Relaxed surfaces of Zr3S2 (P63/mmc)

Miller indices refer to the conventional cell with roughly a = 3.4 Å, c = 18.9 Å. A slab's termination, or an adsorbate's site, needn't be the most stable one. Unless it was free, the lattice is the bulk crystal's, which may come from another functional.

A (10-10) slab (16 S and 24 Zr atoms), relaxed in r2SCAN:
40
Lattice="3.4557 0 0 0 18.7724 0 0 0 26.9707" pbc="T T F"
S 0 2.963 7.492
S 0 6.423 7.492
Zr 1.728 4.693 8.478
Zr 1.728 1.293 8.56
Zr 1.728 8.094 8.56
Zr 0 10.514 9.536
Zr 0 17.644 9.536
Zr 0 14.079 9.582
S 1.728 12.347 10.433
S 1.728 15.811 10.433
S 1.728 2.987 10.513
S 1.728 6.399 10.513
Zr 0 1.218 11.535
Zr 0 4.693 11.506
Zr 0 8.169 11.535
Zr 1.728 14.079 12.418
Zr 1.728 10.61 12.491
Zr 1.728 17.548 12.491
S 0 2.98 13.512
S 0 6.407 13.512
S 0 12.366 13.459
S 0 15.793 13.459
Zr 1.728 1.224 14.48
Zr 1.728 8.162 14.48
Zr 1.728 4.693 14.552
Zr 0 10.604 15.436
Zr 0 17.555 15.436
Zr 0 14.079 15.465
S 1.728 2.961 16.538
S 1.728 6.425 16.538
S 1.728 12.373 16.458
S 1.728 15.785 16.458
Zr 0 1.128 17.435
Zr 0 4.693 17.389
Zr 0 8.258 17.435
Zr 1.728 10.679 18.41
Zr 1.728 17.48 18.41
Zr 1.728 14.079 18.493
S 0 12.349 19.478
S 0 15.809 19.478

A (10-10) slab (16 S and 24 Zr atoms), relaxed in r2SCAN:
40
Lattice="3.4557 0 0 0 18.7724 0 0 0 25.9732" pbc="T T F"
Zr 0 10.807 7.627
Zr 0 17.352 7.627
Zr 0 14.079 7.769
S 1.728 2.954 8.358
S 1.728 6.432 8.358
S 1.728 12.372 8.699
S 1.728 15.787 8.699
Zr 0 1.185 9.31
Zr 0 4.693 9.338
Zr 0 8.201 9.31
Zr 1.728 10.617 10.559
Zr 1.728 17.541 10.559
Zr 1.728 14.079 10.663
S 0 2.957 11.34
S 0 6.429 11.34
S 0 12.344 11.637
S 0 15.815 11.637
Zr 1.728 4.693 12.323
Zr 1.728 1.2 12.383
Zr 1.728 8.187 12.383
Zr 0 10.586 13.59
Zr 0 17.573 13.59
Zr 0 14.079 13.651
S 1.728 2.958 14.336
S 1.728 6.429 14.336
S 1.728 12.344 14.633
S 1.728 15.815 14.633
Zr 0 4.693 15.311
Zr 0 1.231 15.415
Zr 0 8.155 15.415
Zr 1.728 14.079 16.635
Zr 1.728 10.572 16.663
Zr 1.728 17.587 16.663
S 0 2.985 17.274
S 0 6.401 17.274
S 0 12.34 17.615
S 0 15.819 17.615
Zr 1.728 4.693 18.204
Zr 1.728 1.421 18.347
Zr 1.728 7.965 18.347

A (10-11) slab (16 S and 24 Zr atoms), relaxed in r2SCAN:
40
Lattice="3.4557 0 0 1.7278 19.0095 0 0 0 25.8869" pbc="T T F"
S 3.456 2.833 7.525
Zr 1.728 10.623 7.8
S 3.456 6.25 7.994
Zr 1.728 13.703 8.315
Zr 1.728 1.033 8.372
Zr 1.728 4.423 8.742
Zr 1.728 17.542 8.993
S 3.456 12.009 9.068
Zr 1.728 7.868 9.173
S 3.456 15.494 9.219
S 1.728 2.458 10.529
Zr 3.456 10.077 10.709
S 1.728 5.854 10.96
Zr 3.456 13.528 11.148
Zr 3.456 0.575 11.322
Zr 3.456 4.02 11.731
Zr 3.456 17 11.702
S 1.728 11.68 11.952
Zr 3.456 7.45 12.213
S 1.728 15.088 12.37
S 3.456 2.037 13.517
Zr 1.728 9.675 13.674
S 3.456 5.445 13.935
Zr 1.728 0.125 14.185
Zr 1.728 13.105 14.156
Zr 1.728 16.55 14.565
Zr 1.728 3.597 14.739
S 3.456 11.271 14.927
Zr 1.728 7.048 15.177
S 3.456 14.667 15.358
S 1.728 1.631 16.668
Zr 3.456 9.257 16.714
S 1.728 5.116 16.819
Zr 1.728 18.593 16.894
Zr 3.456 12.702 17.145
Zr 3.456 16.091 17.515
Zr 3.456 3.422 17.572
S 1.728 10.875 17.893
Zr 3.456 6.502 18.087
S 1.728 14.292 18.362

A (20-21) slab (28 S and 42 Zr atoms), relaxed in r2SCAN:
70
Lattice="3.4557 0 0 1.7278 37.6639 0 0 0 26.4612" pbc="T T F"
S 3.456 2.886 7.557
S 3.456 6.342 7.77
Zr 1.728 1.149 8.532
Zr 1.728 4.553 8.646
Zr 1.728 29.361 8.679
Zr 1.728 7.943 8.934
Zr 1.728 32.477 8.945
S 3.456 21.596 9.038
S 3.456 25.023 9.217
Zr 1.728 36.368 9.334
S 3.456 34.341 9.685
S 3.456 30.847 9.824
Zr 1.728 19.88 10.038
Zr 3.456 10.321 10.084
Zr 1.728 23.265 10.115
Zr 1.728 26.723 10.26
Zr 3.456 13.675 10.418
S 1.728 2.726 10.578
S 1.728 6.131 10.772
Zr 3.456 17.414 10.781
S 1.728 11.974 11.234
S 1.728 15.414 11.292
Zr 3.456 0.912 11.513
Zr 3.456 29.047 11.616
Zr 3.456 4.364 11.664
Zr 3.456 32.527 11.772
Zr 3.456 7.849 11.887
S 1.728 21.471 12.064
Zr 3.456 36.033 12.064
S 1.728 24.872 12.201
S 1.728 30.749 12.715
S 1.728 34.179 12.868
Zr 3.456 19.656 12.972
Zr 1.728 10.176 13.147
Zr 3.456 23.122 13.183
Zr 1.728 13.591 13.278
Zr 3.456 26.537 13.314
Zr 1.728 17.056 13.489
S 3.456 2.534 13.593
S 3.456 5.964 13.746
S 3.456 11.841 14.261
Zr 1.728 0.68 14.397
S 3.456 15.242 14.398
Zr 1.728 28.864 14.574
Zr 1.728 4.186 14.689
Zr 1.728 7.665 14.845
Zr 1.728 32.348 14.797
Zr 1.728 35.8 14.948
S 3.456 21.298 15.17
S 3.456 24.739 15.227
Zr 1.728 19.299 15.68
S 3.456 30.582 15.689
S 3.456 33.986 15.883
Zr 1.728 23.038 16.043
Zr 3.456 9.99 16.201
Zr 3.456 13.447 16.346
Zr 3.456 16.833 16.423
Zr 1.728 26.392 16.378
S 1.728 5.866 16.637
S 1.728 2.372 16.776
Zr 3.456 0.345 17.127
S 1.728 11.69 17.244
S 1.728 15.117 17.423
Zr 3.456 4.236 17.517
Zr 3.456 28.769 17.527
Zr 3.456 7.351 17.782
Zr 3.456 32.159 17.815
Zr 3.456 35.563 17.929
S 1.728 30.371 18.691
S 1.728 33.827 18.904

A (10-12) slab (16 S and 24 Zr atoms), relaxed in r2SCAN with the first 16 atoms held:
40
Lattice="3.4557 0 0 0 19.7035 0 0 0 26.5157" pbc="T T F"
Zr 1.728 11.899 11.412
Zr 1.728 5.678 11.523
S 1.728 0.101 11.839
S 0 9.952 11.839
Zr 0 17.817 12.252
Zr 1.728 15.227 12.473
S 1.728 3.388 12.887
S 0 13.239 12.887
Zr 0 7.662 13.203
Zr 0 1.441 13.313
Zr 0 10.99 14.264
Zr 0 4.769 14.374
S 1.728 9.043 14.69
S 0 18.895 14.69
Zr 1.728 16.908 15.103
Zr 0 14.318 15.325
Zr 0 9.491 7.644
Zr 0 12.566 8.635
Zr 0 6.724 8.739
S 0 1.025 8.96
S 1.728 10.759 9.072
Zr 1.728 18.787 9.462
Zr 0 16.185 9.674
S 1.728 14.13 9.906
S 0 4.365 9.957
Zr 1.728 2.354 10.433
Zr 1.728 8.574 10.426
S 0 2.51 15.691
S 1.728 12.321 15.731
Zr 1.728 6.809 16.121
Zr 1.728 0.537 16.212
Zr 1.728 3.73 17.111
Zr 1.728 10.092 17.142
S 0 8.169 17.567
S 1.728 17.972 17.565
Zr 0 15.98 17.914
Zr 1.728 13.351 18.104
S 1.728 1.612 18.649
S 0 11.443 18.624
Zr 0 19.434 18.803

A (10-13) slab (16 S and 24 Zr atoms), relaxed in r2SCAN:
40
Lattice="3.4557 0 0 1.7278 20.8089 0 0 0 26.2492" pbc="T T F"
S 1.728 9.769 7.658
Zr 3.456 11.657 7.729
Zr 1.728 7.459 8.89
S 3.456 19.572 8.888
Zr 3.456 14.958 9.053
S 1.728 12.939 9.15
Zr 1.728 17.586 9.164
Zr 1.728 4.455 9.653
Zr 1.728 10.533 10.209
S 1.728 1.947 10.354
S 3.456 8.531 10.472
Zr 1.728 20.704 10.517
Zr 3.456 6.15 11.534
S 1.728 18.308 11.636
Zr 1.728 13.653 11.725
Zr 3.456 16.277 11.834
S 3.456 11.66 11.886
Zr 3.456 3.035 12.094
Zr 3.456 9.271 13.001
S 3.456 0.583 13.057
S 1.728 7.314 13.192
Zr 3.456 19.435 13.248
Zr 1.728 4.862 14.156
Zr 3.456 12.429 14.415
S 3.456 17.046 14.363
Zr 1.728 15.053 14.524
S 1.728 10.398 14.613
Zr 1.728 1.747 14.715
Zr 1.728 8.001 15.733
S 3.456 20.174 15.777
S 3.456 5.95 15.895
Zr 1.728 18.173 16.041
Zr 3.456 3.441 16.596
Zr 1.728 11.12 17.085
S 1.728 15.767 17.099
Zr 3.456 13.748 17.196
Zr 3.456 0.438 17.359
S 3.456 9.134 17.361
Zr 3.456 17.048 18.52
S 1.728 18.937 18.591

A (10-15) slab (20 S and 30 Zr atoms), relaxed in r2SCAN:
50
Lattice="3.4557 0 0 1.7278 24.0064 0 0 0 25.7206" pbc="T T F"
S 3.456 12.299 7.45
S 1.728 7.837 7.642
Zr 1.728 14.208 7.888
Zr 3.456 9.705 8.1
Zr 1.728 5.238 8.303
Zr 1.728 1.989 8.511
Zr 1.728 21.411 8.529
S 3.456 23.386 8.505
Zr 3.456 16.743 8.571
S 1.728 18.836 8.692
S 1.728 10.469 9.86
S 3.456 5.926 10.077
Zr 3.456 12.459 10.116
Zr 1.728 7.915 10.293
Zr 3.456 0.08 10.466
Zr 3.456 3.363 10.59
Zr 3.456 19.531 10.632
Zr 1.728 14.948 10.912
S 1.728 21.505 11.046
S 3.456 16.951 11.153
S 3.456 8.646 12.171
S 1.728 4.107 12.443
Zr 1.728 10.641 12.505
Zr 3.456 6.079 12.714
Zr 1.728 1.463 12.795
Zr 3.456 22.3 12.926
Zr 1.728 17.684 13.007
Zr 3.456 13.122 13.216
S 3.456 19.656 13.278
S 1.728 15.117 13.55
S 1.728 6.812 14.567
S 3.456 2.258 14.675
Zr 3.456 8.815 14.809
Zr 1.728 4.232 15.088
Zr 1.728 20.4 15.131
Zr 1.728 23.683 15.255
Zr 3.456 15.848 15.427
Zr 1.728 11.304 15.605
S 1.728 17.837 15.644
S 3.456 13.294 15.861
S 3.456 4.927 17.028
S 1.728 0.377 17.216
Zr 3.456 2.352 17.192
Zr 1.728 7.02 17.15
Zr 3.456 21.774 17.21
Zr 3.456 18.525 17.417
Zr 1.728 14.058 17.621
Zr 3.456 9.555 17.832
S 3.456 15.926 18.078
S 1.728 11.464 18.271

A (20-23) slab (32 S and 48 Zr atoms), relaxed in r2SCAN with the first 31 atoms held:
80
Lattice="3.4557 0 0 1.7278 38.6034 0 0 0 27.3709" pbc="T T F"
Zr 3.456 18.497 11.623
Zr 1.728 6.337 11.793
S 3.456 10.623 11.792
S 1.728 23.804 11.867
Zr 3.456 28.09 11.866
Zr 1.728 15.93 12.035
Zr 3.456 21.894 12.436
S 1.728 0.799 12.52
S 3.456 13.979 12.594
Zr 3.456 31.487 12.678
Zr 1.728 37.451 13.079
Zr 3.456 25.291 13.248
S 1.728 29.577 13.247
S 1.728 4.154 13.322
Zr 3.456 8.44 13.321
Zr 3.456 34.884 13.491
Zr 3.456 2.244 13.891
S 3.456 19.752 13.975
S 1.728 32.933 14.05
Zr 3.456 11.837 14.134
Zr 1.728 17.801 14.534
Zr 3.456 5.641 14.703
S 1.728 9.927 14.703
S 3.456 23.108 14.777
Zr 1.728 27.394 14.777
Zr 3.456 15.234 14.946
Zr 1.728 21.198 15.346
S 3.456 0.103 15.43
S 1.728 13.283 15.505
Zr 1.728 30.791 15.589
Zr 3.456 36.755 15.989
Zr 3.456 9.85 7.638
S 3.456 21.129 8.123
Zr 3.456 12.993 8.393
Zr 1.728 19.253 8.766
Zr 3.456 7.174 8.939
S 3.456 24.479 8.927
S 1.728 11.221 8.964
Zr 1.728 28.889 9.065
Zr 3.456 16.68 9.181
S 1.728 14.649 9.541
Zr 1.728 22.59 9.498
S 3.456 1.512 9.579
Zr 1.728 31.967 9.848
Zr 1.728 25.98 10.238
Zr 3.456 38.217 10.221
S 3.456 4.913 10.327
S 3.456 30.192 10.437
Zr 1.728 9.145 10.485
Zr 1.728 35.641 10.627
Zr 1.728 2.944 10.952
S 3.456 33.615 11.014
S 1.728 20.46 11.064
Zr 1.728 12.544 11.203
Zr 1.728 24.618 16.119
S 3.456 3.486 16.182
S 3.456 28.876 16.182
Zr 1.728 7.807 16.294
Zr 1.728 34.171 16.372
Zr 1.728 1.557 16.849
S 1.728 19.082 17.025
S 3.456 32.219 16.954
Zr 1.728 11.155 17.071
Zr 3.456 17.054 17.386
Zr 1.728 4.809 17.509
S 3.456 9.268 17.637
S 1.728 22.521 17.571
Zr 1.728 14.486 17.805
Zr 3.456 26.704 17.788
Zr 3.456 20.749 18.169
S 3.456 37.997 18.372
S 3.456 12.609 18.451
Zr 3.456 30.096 18.534
Zr 1.728 36.024 18.833
Zr 3.456 23.812 18.945
S 1.728 28.206 19.106
S 1.728 2.813 19.199
Zr 3.456 33.427 19.238
Zr 3.456 0.949 19.492
S 1.728 31.563 19.901

A (10-16) slab (20 S and 30 Zr atoms), relaxed in r2SCAN with the first 19 atoms held:
50
Lattice="3.4557 0 0 0 25.9774 0 0 0 25.5615" pbc="T T F"
Zr 0 19.949 11.574
Zr 1.728 24.542 11.825
Zr 0 3.157 12.077
S 0 8.928 12.075
S 1.728 21.916 12.075
S 0 0.501 12.297
Zr 0 6.271 12.294
S 1.728 13.49 12.297
Zr 1.728 10.864 12.546
Zr 0 15.457 12.798
Zr 1.728 17.881 13.736
Zr 0 22.473 13.988
Zr 1.728 1.089 14.24
S 1.728 6.859 14.237
S 0 19.848 14.237
Zr 1.728 4.203 14.457
S 0 11.421 14.459
S 1.728 24.41 14.459
Zr 0 8.795 14.709
S 1.728 0.283 7.679
Zr 1.728 2.707 7.657
S 0 13.144 7.68
S 0 4.716 7.887
Zr 0 7.323 7.887
S 1.728 17.594 7.924
Zr 0 10.506 8.072
Zr 1.728 14.949 8.328
Zr 0 19.457 8.532
Zr 1.728 21.951 9.479
Zr 0 0.622 9.588
Zr 1.728 5.199 9.86
S 1.728 10.979 9.917
S 0 23.972 9.89
S 1.728 2.565 10.172
Zr 1.728 8.368 10.153
S 0 15.538 10.154
Zr 0 12.945 10.333
Zr 1.728 17.505 10.592
Zr 1.728 13.431 14.904
Zr 0 15.877 15.933
Zr 1.728 20.457 16.032
Zr 0 24.905 16.299
S 1.728 17.776 16.394
Zr 0 2.117 16.508
S 0 4.729 16.471
Zr 1.728 6.717 16.735
S 1.728 9.295 16.708
S 0 22.263 16.663
Zr 0 11.37 17.044
Zr 1.728 13.752 17.868
